Relaxed crystal structures

BaMg11Ag (C2/m), relaxed in r2SCAN:
{"group": "C2/m", "cell": {"a": 5.79, "b": 14.86, "c": 7.871, "beta": 109.71}, "sites": [["Ba", "2a", 0, 0, 0], ["Mg", "2c", 0, 0, 0.5], ["Mg", "4e", 0.25, 0.25, 0], ["Mg", "8j", 0.1015, 0.3915, 0.2297], ["Mg", "8j", 0.1746, 0.176, 0.3597], ["Ag", "2d", 0, 0.5, 0.5]]}

BaAg2Ge2 (I4/mmm), relaxed in PBEsol:
{"group": "I4/mmm", "cell": {"a": 4.567, "c": 10.605}, "sites": [["Ba", "2a", 0, 0, 0], ["Ag", "4d", 0, 0.5, 0.25], ["Ge", "4e", 0, 0, 0.3805]]}
